Relaxed structures: amorphous Si95Al5 oxynitride with 30% N

A learned potential made each cell by melting and quenching, and DFT then relaxed it at 0 K.

A cell of the glass, with its volume free (Al2N20O45Si36), relaxed in r2SCAN+rVV10:
103
Lattice="11.199 0 0 0 11.199 0 0 0 11.199" pbc="T T T"
O 8.089 2.171 0.04
N 10.287 3.921 0.241
N 7.739 4.961 0.162
Si 8.146 8.662 0.232
Si 10.746 5.584 0.418
O 1.114 5.989 0.36
N 3.568 2.249 0.697
Si 8.634 3.557 0.698
O 7.061 9.71 0.871
Si 1.918 1.639 1.091
O 1.657 8.409 1.264
N 1.915 0.031 1.446
N 5.583 4.372 1.459
O 8.295 7.991 1.789
Si 4.328 3.265 1.89
O 10.222 6.135 1.882
Si 1.565 9.812 2.027
O 1.273 2.496 2.364
N 8.149 3.453 2.353
Si 6.931 9.12 2.433
Si 6.876 4.641 2.646
O 3.2 4.116 2.716
Si 9.088 6.862 2.75
O 7.794 5.947 2.994
N 5.549 8.467 3.047
O 4.88 2.249 3.06
Si 2.028 3.331 3.524
N 1.027 9.474 3.577
N 7.825 9.908 3.668
Si 8.461 2.56 3.751
O 6.091 4.492 4.058
N 9.741 7.806 4.064
O 1.134 4.395 4.335
N 7.505 1.509 4.446
Si 0.188 8.198 4.455
Al 6.74 11.142 4.536
Si 4.405 2.053 4.589
O 1.1 6.888 4.555
O 9.547 3.372 4.653
Si 5.75 8.225 4.688
N 2.721 2.296 4.76
Si 8.457 8.77 4.802
O 4.882 0.499 4.868
O 7.26 7.672 5.056
Si 1.367 10.21 5.118
O 0.801 0.52 5.293
Si 1.625 5.587 5.331
O 5.795 9.737 5.543
O 2.953 10.102 5.533
Si 6.107 4.159 5.648
O 3.213 5.529 5.582
O 4.628 7.577 5.652
O 5.193 2.835 5.755
O 0.415 9.078 5.849
Si 1.645 1.731 5.996
Si 4.43 10.563 6.049
Si 9.136 3.539 6.242
O 8.843 9.509 6.181
N 7.673 4.355 6.307
Si 4.234 6.303 6.591
O 0.79 2.914 6.65
O 9.255 2.054 6.842
N 5.54 5.279 6.8
O 1.097 5.505 6.868
O 10.051 4.483 7.179
O 2.278 0.992 7.273
Si 7.114 5.561 7.432
Si 0.399 4.217 7.539
O 7.131 7.187 7.635
N 4.61 11.032 7.63
Si 8.902 9.715 7.808
O 3.71 6.691 8.08
O 9.693 11.085 8.13
Si 9.194 1.403 8.303
Si 3.426 0.815 8.363
O 9.821 8.48 8.413
N 7.388 9.759 8.557
O 7.659 1.589 8.774
O 7.873 5.17 8.822
Si 6.825 8.2 8.884
O 3.89 2.252 9.013
O 0.662 4.018 9.129
Al 5.669 10.417 9.078
N 5.232 8.543 9.312
O 10.175 2.104 9.361
Si 4.359 7.124 9.54
O 3.171 0.186 9.885
Si 10.362 8.065 9.874
O 0.765 8.164 10.028
Si 8.331 6.007 10.146
Si 6.873 1.883 10.162
Si 11.169 3.004 10.238
O 5.995 3.286 10.187
O 5.274 5.842 10.161
N 9.978 6.425 10.327
N 7.594 7.54 10.286
N 5.71 0.675 10.355
Si 4.164 1.44 10.478
O 3.184 7.278 10.623
O 1.038 2.074 10.981
Si 6.039 4.684 11.022
O 9.651 9.087 10.992
Si 1.71 7.459 11.149

A cell of the glass, with its volume free (Al2N18O44Si34), relaxed in r2SCAN+rVV10:
98
Lattice="10.7234 0 0 0 10.7234 0 0 0 10.7234" pbc="T T T"
O 7.918 0.751 0.218
O 9.73 5.382 0.328
Si 8.361 6.202 0.332
O 1.416 4.654 0.372
O 3.484 8.145 0.413
Si 5.049 8.372 0.468
N 5.585 1.75 1.101
Si 5.117 3.517 1.114
Si 2.062 7.684 1.084
O 9.672 2.74 1.165
N 8.328 7.694 1.193
N 0.986 0.97 1.255
O 3.733 4.35 1.256
O 7.136 5.622 1.318
Si 2.254 4.751 1.723
O 5.64 7.865 1.872
O 10.29 9.7 1.887
O 1.958 9.022 2.045
Si 0.211 2.311 2.076
Si 7.018 7.041 2.161
Si 1.016 10.3 2.187
N 2.069 6.427 2.314
Si 9.412 8.426 2.251
N 1.362 3.505 2.559
Si 6.2 1.928 2.711
O 7.797 2.196 2.843
N 5.549 3.513 2.839
O 10.332 7.211 2.843
O 8.437 9.172 3.31
N 10.272 1.757 3.641
O 5.869 0.675 3.675
Si 0.948 6.78 3.677
O 7.214 6.992 3.773
O 1.5 10.706 3.801
O 3.322 4.404 3.998
Si 1.792 3.938 4.119
Si 8.676 2.158 4.185
Si 4.83 3.875 4.358
O 1.099 5.367 4.481
Si 7.68 8.399 4.501
Si 0.711 1.293 4.78
O 8.622 3.619 4.986
N 0.763 8.076 5.013
O 6.462 9.299 4.965
Si 6.576 0.202 5.091
O 8.075 0.938 5.08
O 4.778 2.527 5.205
Si 1.462 9.62 5.231
N 1.5 2.723 5.258
O 9.744 6.151 5.288
N 5.288 5.071 5.513
O 8.733 8.38 5.706
O 2.943 9.588 5.849
O 0.539 0.11 5.909
Si 9.18 4.804 5.995
Si 10.102 7.561 6.039
O 3.473 7.108 6.238
O 5.963 0.49 6.511
Si 4.012 5.625 6.59
Si 1.25 3.572 6.748
O 10.458 4.152 6.738
Al 5.18 1.985 6.822
Si 6.354 4.873 6.894
N 7.939 5.568 6.964
N 2.623 4.644 7.115
Si 3.255 8.496 7.057
N 6.341 3.302 7.521
O 3.736 1.55 7.641
O 1.216 2.396 7.836
N 9.97 7.517 7.778
N 5.233 5.772 7.853
O 4.609 8.847 7.899
Si 8.333 6.952 8.027
O 1.964 8.45 7.981
O 7.218 8.215 8.075
Si 2.584 1.952 8.615
Si 5.877 8.636 8.843
Si 2.407 4.748 8.862
O 0.838 5.254 8.895
Al 0.567 8.307 9.005
Si 6.544 3.081 9.173
O 6.02 1.517 9.291
O 2.906 3.315 9.456
Si 4.988 5.634 9.497
O 8.007 6.317 9.498
O 2.146 0.78 9.614
O 3.375 5.834 9.61
O 10.204 1.511 9.753
O 8.065 3.11 9.796
O 0.245 9.784 9.864
O 5.531 7.26 9.967
N 5.632 4.191 10.243
Si 0.679 0.535 10.254
N 5.792 9.679 10.313
Si 0.448 5.727 10.416
Si 6.289 0.663 10.638
Si 8.937 2.016 10.612
N 0.914 7.333 10.603

A cell of the glass, with its volume free (Al2N20O45Si36), relaxed in r2SCAN+rVV10:
103
Lattice="11.2509 0 0 0 11.2509 0 0 0 11.2509" pbc="T T T"
O 1.443 8.271 0.367
O 9.625 10.511 0.37
O 5.391 8.822 0.462
Si 7.97 2.928 0.763
O 7.487 4.488 0.796
O 6.77 1.8 0.87
O 7.977 8.607 1.141
Si 6.446 8.332 1.584
O 6.263 6.742 1.721
O 9.117 2.663 1.864
O 0.025 6.548 1.892
Si 10.147 10.622 1.911
Al 0.798 8.092 1.954
Si 7.165 5.457 2.072
O 11.092 0.685 2.188
O 10.815 9.226 2.177
O 8.619 5.984 2.531
Si 10.212 5.961 2.905
O 6.215 4.568 3.001
O 6.037 9.068 2.96
O 10.635 4.4 3.146
O 8.954 10.646 3.062
Si 9.604 3.189 3.355
N 3.704 3.529 3.514
N 1.777 8.634 3.513
Si 0.218 1.028 3.755
O 1.673 1.667 3.861
O 8.297 3.743 4.088
Si 5.065 4.18 4.089
O 10.28 6.844 4.248
N 10.261 2.049 4.452
Si 2.779 2.676 4.534
Si 2.748 7.684 4.457
Si 5.729 8.836 4.513
Si 9.511 10.329 4.565
N 11.212 10.785 4.579
O 2.344 6.184 4.712
O 4.194 8.281 4.763
Si 1.164 9.609 4.817
O 4.967 5.614 4.953
O 6.653 7.66 5.115
N 5.939 3.196 5.307
O 6.047 10.208 5.299
N 3.75 1.479 5.547
Si 7.507 3.791 5.482
N 9.472 8.867 5.452
O 2.43 10.368 5.521
N 8.601 0.225 5.586
Si 10.652 7.356 5.725
N 2.037 3.695 5.814
Si 6.129 6.301 5.81
Si 9.434 1.707 5.957
O 7.446 5.348 5.975
Si 1.658 5.358 5.969
N 0.866 8.375 6.029
O 0.111 5.854 6.188
Si 5.097 2.153 6.346
Si 7.085 11.011 6.271
Si 2.839 0.359 6.433
O 8.406 2.874 6.464
O 6.156 0.969 6.873
N 1.587 1.324 7.05
Si 9.36 9.457 7.032
Si 2.377 2.884 7.295
O 2.452 5.916 7.303
O 5.569 6.666 7.305
O 10.269 1.602 7.368
N 7.746 9.915 7.44
N 10.798 10.3 7.565
N 4.194 2.893 7.678
N 10.139 7.832 7.693
Si 0.427 8.809 7.685
Si 0.212 0.623 7.83
O 3.362 10.942 7.936
O 1.708 3.749 8.534
O 7.656 7.477 8.582
N 6.479 4.581 8.72
Si 6.355 6.291 8.659
Si 2.322 5.256 8.782
Si 7.072 9.157 8.763
Si 4.872 3.812 8.985
Si 9.306 6.994 9.044
N 1.537 8.941 8.962
N 5.43 9.159 8.999
N 9.117 5.373 9.245
O 0.944 0.356 9.305
Si 2.165 10.537 9.271
Al 4.707 10.819 9.265
Si 8.007 4.208 9.406
O 3.825 4.995 9.364
O 6.021 0.571 9.714
O 1.432 6.262 9.701
O 7.868 9.694 10.029
O 5.849 6.769 10.105
N 7.978 2.738 10.238
O 3.499 7.65 10.224
Si 1.907 7.757 10.211
O 5.165 2.906 10.287
Si 4.988 8.143 10.303
O 9.645 7.921 10.369
O 3.325 10.639 10.352
Si 6.408 1.881 10.517
Si 8.864 9.151 11.157

A cell of the glass, with its volume free (AlN19O45Si36), relaxed in r2SCAN+rVV10:
101
Lattice="11.1163 0 0 0 11.1163 0 0 0 11.1163" pbc="T T T"
N 9.082 2.853 0.239
O 10.751 9.614 0.224
O 3.724 10.953 0.185
Si 10.939 0.081 0.546
Si 10.169 8.12 0.504
O 2.362 8.908 0.897
Si 1.422 1.815 1.103
O 2.923 2.398 1.097
N 5.74 9.623 1.314
N 1.611 4.94 1.38
O 9.635 5.177 1.376
Si 2.692 10.423 1.375
N 1.284 0.163 1.546
Si 3.062 6.003 1.505
O 9.774 0.672 1.632
O 4.151 4.746 1.569
Si 9.794 2.315 1.77
O 9.912 7.922 2.039
N 0.321 2.727 2.063
Si 5.806 8.06 2.066
Si 3.685 3.345 2.192
N 4.417 7.198 2.209
O 7.233 7.466 2.199
O 5.037 2.608 2.625
O 3.622 10.585 2.742
Si 1.133 4.074 2.759
Si 5.225 10.375 2.764
N 8.977 3.181 3.011
Si 9.525 4.851 2.954
O 2.395 6.394 3.072
Al 8.641 7.766 3.176
O 6.07 0.438 3.419
N 2.591 3.452 3.577
N 11.111 4.931 3.688
Si 3.752 6.915 3.767
O 5.618 9.076 3.798
N 8.637 5.947 3.917
O 8.515 9.418 3.923
Si 5.53 1.877 3.95
O 0.133 7.722 4.431
Si 9.412 10.642 4.428
Si 8.359 2.572 4.462
O 8.768 0.996 4.593
O 6.765 2.647 4.592
O 4.542 5.813 4.72
Si 0.337 6.138 4.825
N 3.497 8.155 4.967
N 10.916 10.464 4.987
N 4.335 1.742 5.143
Si 2.986 2.864 5.17
Si 8.871 5.284 5.448
Si 4.963 8.906 5.365
Si 0.015 8.934 5.539
O 8.746 3.685 5.62
O 1.779 6.157 5.55
O 1.781 2.074 5.966
O 4.691 10.329 6.032
N 10.358 5.804 6.124
Si 2.469 7.493 6.202
O 3.494 4.016 6.256
Si 4.245 5.432 6.294
O 5.99 8.034 6.323
O 9.761 8.47 6.401
Si 4.669 0.772 6.537
O 8.049 6.356 6.557
N 1.301 8.627 6.744
Si 9.641 7.015 7.013
O 5.7 5.454 7.057
O 3.499 6.651 7.167
Si 6.556 6.807 7.23
O 6.059 0.936 7.337
Si 1.958 1.47 7.483
O 3.536 1.114 7.632
O 1.278 0.037 7.849
Si 1.133 9.569 8.182
N 7.992 10.33 8.155
O 1.452 2.636 8.494
Si 6.808 0.305 8.64
O 9.653 6.925 8.582
O 10.683 9.539 8.683
O 7.037 7.129 8.751
O 9.937 2.461 8.888
Si 9.333 10.283 9.008
O 2.016 8.875 9.339
O 7.406 1.644 9.414
Si 0.286 2.789 9.615
Si 8.409 6.864 9.627
O 5.818 10.716 9.735
Si 8.88 1.865 9.982
O 9.47 0.275 10.229
O 8.444 5.36 10.222
N 0.061 4.413 10.274
O 4.388 8.566 10.35
Si 2.807 8.175 10.606
O 8.761 8.052 10.682
N 0.543 1.514 10.767
N 2.594 6.526 10.946
Si 4.98 9.994 10.891
Si 9.574 4.483 11.02
O 11.108 6.946 11.012
Si 1.045 5.665 11.097

A cell of the glass, with its volume free (Al2N18O44Si34), relaxed in r2SCAN+rVV10:
98
Lattice="10.6067 0 0 0 10.6067 0 0 0 10.6067" pbc="T T T"
O 4.917 5.307 0.082
O 3.086 8.249 0.07
N 7.744 4.541 0.24
O 10.426 10.018 0.22
N 6.925 10.296 0.19
N 3.477 2.67 0.412
Si 1.785 2.774 0.475
Si 8.691 5.965 0.822
N 8.041 7.606 0.814
O 9.439 2.596 0.949
Si 6.143 4.591 0.916
Al 5.187 6.912 0.929
O 1.345 4.229 1.046
Si 1.189 10.592 0.978
Si 0.534 5.633 1.186
O 1.327 1.552 1.428
Si 2.633 8.168 1.624
O 5.775 3.218 1.687
Si 6.5 0.004 1.797
Si 4.472 2.265 1.766
O 5.035 0.722 1.901
N 1.359 7.012 1.857
N 6.307 5.874 2.003
O 1.881 9.576 2.044
O 7.638 1.09 2.16
Si 9.063 1.745 2.268
N 9.758 5.853 2.276
N 4.181 7.897 2.276
Si 8.025 8.107 2.495
N 6.643 9.113 2.656
O 10.253 0.707 2.801
O 9.561 8.56 2.793
Si 10.569 7.259 2.914
O 3.63 2.522 3.126
Si 5.28 8.319 3.461
Si 6.676 5.814 3.599
O 9.163 2.552 3.726
O 7.745 7.04 3.76
O 1.198 2.745 4.025
O 3.057 4.902 4.033
Si 10.573 1.709 4.13
O 6.827 4.301 4.121
Si 2.72 3.283 4.203
O 5.317 6.642 4.288
O 0.474 7.327 4.439
O 6.778 0.941 4.549
O 3.041 7.509 4.815
O 5.316 9.154 4.835
Si 3.799 6.078 4.923
Al 8.294 1.279 5.447
Si 1.591 8.005 5.375
N 10.13 0.919 5.545
Si 6.035 10.471 5.461
O 1.442 9.618 5.56
Si 6.996 3.829 5.693
O 3.045 2.905 5.751
O 8.098 2.808 6.186
O 5.595 3.181 6.183
O 7.333 5.316 6.221
O 4.767 0.393 6.301
N 4.085 5.404 6.417
O 7.475 10.247 6.396
Si 0.214 10.277 6.455
Si 4.136 3.692 6.643
O 9.706 9.064 6.593
O 1.472 7.371 6.807
O 7.265 7.792 6.994
Si 8.242 9.038 7.289
Si 7.328 6.25 7.504
Si 4.503 0.141 7.866
N 0.572 10.582 8.142
Si 4.382 5.582 8.16
O 8.756 6.069 8.235
O 3.917 9.289 8.241
O 0.883 5.495 8.31
O 5.98 5.913 8.315
Si 1.628 6.955 8.328
O 6.039 0.178 8.424
N 3.418 1.305 8.439
N 4.038 3.893 8.351
N 3.319 6.783 8.715
Si 10.007 5.271 8.913
Si 1.81 0.903 8.969
O 9.617 3.706 9.02
N 8.592 9.094 8.975
O 0.715 8.054 9.157
Si 10.361 9.398 9.285
Si 4.113 2.585 9.43
Si 4.108 8.173 9.411
O 8.033 1.852 9.519
O 1.292 2.368 9.563
Si 6.707 0.954 9.673
O 5.629 2.156 9.867
N 5.679 8.011 10.061
Si 8.661 3.18 10.219
Si 7.286 8.689 10.242
O 2.162 10.595 10.267
N 10.111 5.862 10.467

A cell of the glass, with its volume free (Al2N20O45Si36), relaxed in r2SCAN+rVV10:
103
Lattice="11.1721 0 0 0 11.1721 0 0 0 11.1721" pbc="T T T"
O 3.829 3.686 0.002
O 11.028 0.137 0.107
Si 1.799 8.923 0.059
N 6.574 9.911 0.142
Si 6.377 0.613 0.347
Si 9.921 3.143 0.441
N 0.405 2.624 0.729
O 2.613 5.825 0.687
O 2.36 10.309 0.68
O 5.778 2.135 0.83
N 9.322 4.74 0.773
N 9.265 9.359 0.833
Si 4.343 2.721 1.219
Si 3.721 11 1.251
Si 10.939 1.177 1.375
O 1.394 8.024 1.36
N 9.365 1.875 1.5
O 3.396 1.425 1.631
Si 6.272 9.966 1.847
N 7.098 0.286 1.947
Si 1.804 6.546 1.859
Si 9.964 5.634 2.031
O 0.416 5.746 2.228
O 9.319 7.096 2.242
N 4.677 10.066 2.216
Si 9.108 8.674 2.313
O 4.387 3.738 2.467
Si 8.203 1.355 2.606
O 0.211 0.345 2.714
O 7.31 8.74 2.668
O 7.455 2.661 3.245
O 2.775 6.677 3.152
O 9.933 9.369 3.497
O 9.621 5.066 3.697
O 9.03 0.602 3.814
Si 10.398 10.925 3.885
Si 4.24 3.815 4.048
O 5.125 7.792 3.952
O 7.421 6.536 4.107
Si 6.702 7.968 4.064
Si 3.916 6.76 4.285
O 2.717 3.506 4.483
O 4.614 5.32 4.495
Si 6.842 2.777 4.724
O 5.232 2.785 4.778
Si 8.296 5.427 4.832
O 0.135 3.539 5.046
Si 10.728 5.079 5.073
O 7.268 8.877 5.222
O 7.386 4.208 5.267
N 11.077 10.935 5.448
Si 1.64 4.043 5.52
N 1.085 5.711 5.492
O 0.931 8.389 5.504
O 7.371 1.567 5.603
O 3.269 7.165 5.713
N 9.468 5.742 5.997
Si 1.717 7.153 6.207
Si 1.068 9.871 6.2
O 2.716 10.042 6.411
Si 7.141 9.474 6.732
O 5.589 10.028 6.772
N 8.325 10.69 6.941
Si 8.033 1.235 7.033
O 2.12 3.725 7.031
Si 10.09 10.98 6.965
N 9.698 1.481 7.419
Si 4.073 9.803 7.36
N 0.095 9.879 7.648
Si 9.732 5.693 7.741
O 7.415 8.228 7.737
N 10.708 4.303 7.885
O 7.22 2.27 7.959
N 1.639 7.45 7.958
O 4.164 8.307 8.007
Si 1.133 3.881 8.315
N 10.049 7.35 8.287
Si 10.159 2.697 8.532
O 3.866 10.876 8.521
Si 0.215 8.387 8.558
N 8.297 5.638 8.661
O 0.599 2.31 8.788
Si 8.334 7.341 8.763
Si 3.132 7.452 8.918
O 4.936 2.055 9.112
Si 6.502 2.42 9.41
O 3.714 6.009 9.432
Si 3.969 0.867 9.598
O 9.077 10.056 9.724
N 1.752 4.271 9.781
N 9.404 3.061 9.974
O 2.557 1.326 10.083
O 6.701 3.845 10.089
O 7.136 1.114 10.185
Al 8.284 4.556 10.163
N 0.401 8.94 10.213
O 7.897 7.771 10.26
O 2.932 8.274 10.296
Al 1.451 2.548 10.448
Si 3.046 4.979 10.544
Si 8.008 9.309 10.79
Si 10.335 9.956 10.803
O 4.649 0.203 10.981
